Relaxed crystal structures

Ca2VO4 (Cmce), no spin, relaxed in r2SCAN:
{"group": "Cmce", "cell": {"a": 12.122, "b": 5.212, "c": 5.211}, "sites": [["Ca", "8d", 0.351, 0, 0], ["V", "4a", 0, 0, 0], ["O", "8d", 0.1635, 0, 0], ["O", "8f", 0, 0.2152, 0.2846]]}
